Relaxed structures: I4/mcm RbN3(112) on I-42m Cu2HgSiTe4(110)

2 cells of RbN3(112) on 2 of Cu2HgSiTe4(110), with [1-10] along [1-10]; the film is strained by +2.5% and −2.1% in the plane and +0.6% along its normal. The learned potential PET-MAD placed the film on the substrate, for up to three pairs of terminations. DFT then relaxed up to 6 Å on each side of the interface, with the rest of the substrate held and the rest of the film rigid, and the same atoms of each slab alone.

The interface (24 Cu, 12 Hg, 84 N, 28 Rb, 12 Si and 48 Te atoms), relaxed in r2SCAN+rVV10:
208
Lattice="5.1226 6.9785 0 -9.5069 6.9785 0 0 0 60.48" pbc="T T F"
Te -0.835 0.96 7.287
Te -3.027 7.938 7.287
Cu -5.234 7.477 8.138
Cu 2.081 7.477 8.138
Te -1.819 4.478 9.253
Te -4.011 11.456 9.253
Si -2.221 6.997 9.408
Si 5.094 6.997 9.408
Te -7.076 7.718 9.705
Te 0.239 7.718 9.705
Hg -4.222 3.498 10.069
Hg -6.414 10.477 10.069
Te -1.231 0.94 11.49
Te -3.423 7.918 11.49
Cu -1.23 3.532 11.582
Cu -3.423 10.51 11.582
Cu -5.764 6.949 11.767
Cu 1.551 6.949 11.767
Te 1.226 4.424 11.925
Te -0.966 11.402 11.925
Hg 0 0 13.876
Si -4.753 3.489 13.876
Si 2.561 3.489 13.876
Te -2.292 4.142 13.876
Hg -2.192 6.979 13.876
Te -6.831 7.924 13.876
Te 0.484 7.924 13.876
Te -4.484 11.121 13.876
Te -6.041 4.435 15.859
Te 1.273 4.435 15.859
Cu -1.096 3.489 16.04
Cu -5.85 6.979 16.04
Cu 1.465 6.979 16.04
Cu -3.288 10.468 16.04
Te -1.288 0.945 16.221
Te -3.48 7.924 16.221
Si 0 0 18.204
Hg -4.753 3.489 18.204
Hg 2.561 3.489 18.204
Te -2.078 4.435 18.204
Si -2.192 6.979 18.204
Te -7.046 7.632 18.204
Te 0.269 7.632 18.204
Te -4.27 11.413 18.204
Te -1.288 0.945 20.187
Te -3.48 7.924 20.187
Cu -1.096 3.489 20.369
Cu -5.85 6.979 20.369
Cu 1.465 6.979 20.369
Cu -3.288 10.468 20.369
Te -6.041 4.435 20.55
Te 1.273 4.435 20.55
Hg 0 0 22.533
Si -4.753 3.489 22.533
Si 2.561 3.489 22.533
Te -2.292 4.142 22.533
Hg -2.192 6.979 22.533
Te -6.831 7.924 22.533
Te 0.484 7.924 22.533
Te -4.484 11.121 22.533
Te -6.041 4.435 24.516
Te 1.273 4.435 24.516
Cu -1.096 3.489 24.697
Cu -5.85 6.979 24.697
Cu 1.465 6.979 24.697
Cu -3.288 10.468 24.697
Te -1.288 0.945 24.878
Te -3.48 7.924 24.878
Si 0 0 26.861
Hg -4.753 3.489 26.861
Hg 2.561 3.489 26.861
Te -2.078 4.435 26.861
Si -2.192 6.979 26.861
Te -7.046 7.632 26.861
Te 0.269 7.632 26.861
Te -4.27 11.413 26.861
Te 3.793 7.938 28.83
Te -3.494 7.931 28.852
Cu -3.263 10.485 29.032
Cu -1.141 3.52 29.084
Te 1.244 4.434 29.105
Te -6.021 4.465 29.134
Cu -5.929 7.04 29.128
Cu 1.39 6.996 29.105
Hg -1.752 6.798 30.725
Hg -9.046 6.88 30.684
Si 2.515 3.548 31.106
Si 0.289 10.444 31.142
Te -4.495 11.147 31.181
Te -2.301 4.099 31.32
Te 0.665 7.932 31.39
Te -6.657 8.003 31.415
Te 1.423 4.655 33.001
Te -0.896 11.365 33.089
Cu -3.193 10.385 33.224
Cu -0.837 3.597 33.319
N -4.335 9.43 34.483
N -1.224 2.682 34.977
N -2.021 1.866 35.31
N -0.553 5.872 35.449
N -3.928 8.868 35.444
Rb -3.377 5.383 35.472
Rb -7.656 8.925 35.452
Rb -5.457 12.311 35.528
Rb -0.601 8.744 35.58
N 2.343 8.043 35.688
N -7.029 5.549 35.928
N -6.264 6.441 35.87
N 0.328 5.34 36.008
N -2.659 11.623 35.953
N -3.551 8.303 36.397
N 1.22 4.788 36.552
N 0.037 0.353 37.513
N -4.754 3.78 37.625
Rb -0.464 3.197 38.375
N -2.208 5.798 38.42
N -1.513 6.747 38.442
N -8.819 6.843 38.366
N -6.931 9.33 38.441
N -6.249 10.29 38.444
N -5.563 11.249 38.447
N -4.071 3.304 38.458
Rb -5.179 6.706 38.492
Rb 2.198 6.846 38.466
N -0.815 7.697 38.467
Rb -2.573 10.31 38.504
N -8.174 6.356 39.22
N -3.39 2.829 39.292
N 0.735 5.048 40.303
N -4.018 8.538 40.303
N -1.315 1.337 41.342
N -0.471 2.165 41.335
N -6.068 4.827 41.342
N 1.237 4.83 41.344
N -5.224 5.654 41.335
N 2.963 7.489 41.349
Rb 0.065 8.245 41.331
N -3.516 8.319 41.344
N -1.791 10.979 41.349
Rb -4.688 11.735 41.331
Rb -2.341 4.898 41.361
Rb -7.094 8.387 41.361
N 1.739 4.612 42.385
N -3.014 8.101 42.385
N -3.77 2.986 43.147
N -8.523 6.475 43.147
Rb 0.314 2.694 44.176
N -3.268 2.767 44.188
N -1.542 5.427 44.193
Rb -4.44 6.183 44.176
N -8.021 6.256 44.188
N -0.697 6.253 44.187
Rb 3.03 6.325 44.206
N 0.147 7.081 44.18
N -6.296 8.916 44.193
N -5.45 9.742 44.187
Rb -1.723 9.814 44.206
N -4.607 10.57 44.18
N -2.766 2.549 45.23
N -7.519 6.039 45.23
N 1.601 4.413 45.992
N -3.152 7.902 45.992
N -0.448 0.702 47.031
N 0.395 1.529 47.024
N -5.202 4.191 47.031
N 2.103 4.194 47.033
N -4.358 5.018 47.024
N 3.829 6.854 47.038
Rb 0.931 7.61 47.02
N -2.65 7.683 47.033
N -0.925 10.343 47.038
Rb -3.822 11.099 47.02
Rb -1.475 4.263 47.05
Rb -6.228 7.752 47.05
N 2.605 3.976 48.074
N -2.148 7.465 48.074
N -3.153 2.715 49.145
N -7.907 6.204 49.145
N -0.58 4.764 49.933
N -5.333 8.254 49.933
N -2.461 2.219 49.952
Rb 1.201 2.206 49.971
N -7.214 5.708 49.952
Rb -3.553 5.696 49.971
N 0.103 5.722 49.962
Rb 3.776 5.769 49.995
N 0.781 6.681 49.976
N -4.65 9.211 49.962
Rb -0.977 9.258 49.995
N -3.972 10.171 49.976
N -1.767 1.722 50.764
N -6.521 5.211 50.764
N 2.037 4.308 52.138
N -2.716 7.798 52.138
N -1.865 7.167 52.658
N -6.618 10.656 52.658
N -4.442 3.694 52.809
Rb -0.777 3.708 52.801
N -3.732 4.632 52.788
N -9.196 7.183 52.809
Rb -5.53 7.198 52.801
Rb 1.745 7.17 52.823
N -8.485 8.121 52.788
N -0.031 9.735 52.829
Rb -3.008 10.659 52.823
N -4.785 13.224 52.829
N -1.022 6.538 53.163
N -5.775 10.027 53.163

The strained slab of I4/mcm RbN3(112) alone (84 N and 28 Rb atoms), relaxed in r2SCAN+rVV10:
112
Lattice="5.1226 6.9785 0 -9.5069 6.9785 0 0 0 32" pbc="T T F"
N -0.417 5.979 7.039
N -5.169 9.467 7.029
N -2.122 1.857 7.405
N -1.429 2.81 7.384
N -6.876 5.346 7.405
Rb -3.184 5.345 7.402
N -6.182 6.299 7.384
N 2.306 7.882 7.422
Rb -7.936 8.833 7.4
Rb -0.644 8.807 7.42
N -2.448 11.372 7.423
Rb -5.396 12.296 7.419
N -4.327 8.846 7.549
N 0.428 5.356 7.553
N 1.28 4.728 8.08
N -3.476 8.22 8.082
N -0.024 0.32 9.448
N -4.777 3.81 9.449
Rb -0.46 3.258 10.193
N -2.211 5.837 10.249
Rb -5.214 6.747 10.193
Rb 2.126 6.825 10.217
N -6.963 9.326 10.247
Rb -2.627 10.314 10.218
N -4.082 3.32 10.265
N -8.836 6.809 10.265
N -1.525 6.794 10.257
N -0.837 7.75 10.272
N -6.278 10.283 10.256
N -5.59 11.239 10.271
N -3.392 2.829 11.081
N -8.146 6.319 11.081
N 0.713 5.06 12.113
N -4.041 8.549 12.113
N -0.493 2.176 13.146
N -5.247 5.666 13.146
Rb 0.043 8.257 13.142
Rb -4.711 11.746 13.142
N -1.337 1.349 13.153
N -6.09 4.838 13.153
N 1.215 4.841 13.155
Rb -2.364 4.91 13.172
N 2.94 7.501 13.159
N -3.539 8.331 13.155
Rb -7.117 8.399 13.172
N -1.813 10.99 13.159
N 1.716 4.623 14.196
N -3.037 8.113 14.196
N -3.792 2.997 14.958
N -8.546 6.487 14.958
Rb 0.291 2.705 15.986
N -3.29 2.779 15.999
N -1.565 5.439 16.004
Rb -4.462 6.194 15.986
N -8.044 6.268 15.999
N -0.72 6.265 15.997
Rb 3.008 6.337 16.016
N 0.124 7.093 15.99
N -6.318 8.928 16.004
N -5.473 9.754 15.997
Rb -1.746 9.826 16.016
N -4.629 10.582 15.99
N -2.789 2.561 17.04
N -7.542 6.05 17.04
N 1.579 4.424 17.802
N -3.175 7.913 17.802
N -0.471 0.713 18.842
N 0.373 1.541 18.835
N -5.224 4.202 18.842
N 2.081 4.205 18.843
N -4.381 5.03 18.835
N 3.806 6.865 18.848
Rb 0.909 7.621 18.831
N -2.673 7.695 18.843
N -0.947 10.354 18.848
Rb -3.845 11.11 18.831
Rb -1.497 4.274 18.861
Rb -6.251 7.763 18.861
N 2.583 3.988 19.885
N -2.171 7.477 19.885
N -3.176 2.727 20.956
N -7.929 6.216 20.956
N -0.602 4.776 21.744
N -5.356 8.265 21.744
N -2.483 2.231 21.763
Rb 1.178 2.218 21.782
N -7.237 5.72 21.763
Rb -3.575 5.707 21.782
N 0.081 5.733 21.773
Rb 3.754 5.78 21.806
N 0.759 6.693 21.787
N -4.673 9.222 21.773
Rb -0.999 9.27 21.806
N -3.995 10.182 21.787
N -1.79 1.733 22.575
N -6.543 5.222 22.575
N 2.015 4.32 23.948
N -2.739 7.809 23.948
N -1.888 7.178 24.469
N -6.641 10.668 24.469
N -4.465 3.705 24.62
Rb -0.799 3.72 24.612
N -3.755 4.644 24.599
N -9.218 7.194 24.62
Rb -5.553 7.209 24.612
Rb 1.723 7.181 24.633
N -8.508 8.133 24.599
N -0.054 9.746 24.64
Rb -3.031 10.671 24.633
N -4.808 13.236 24.64
N -1.044 6.549 24.974
N -5.798 10.039 24.974
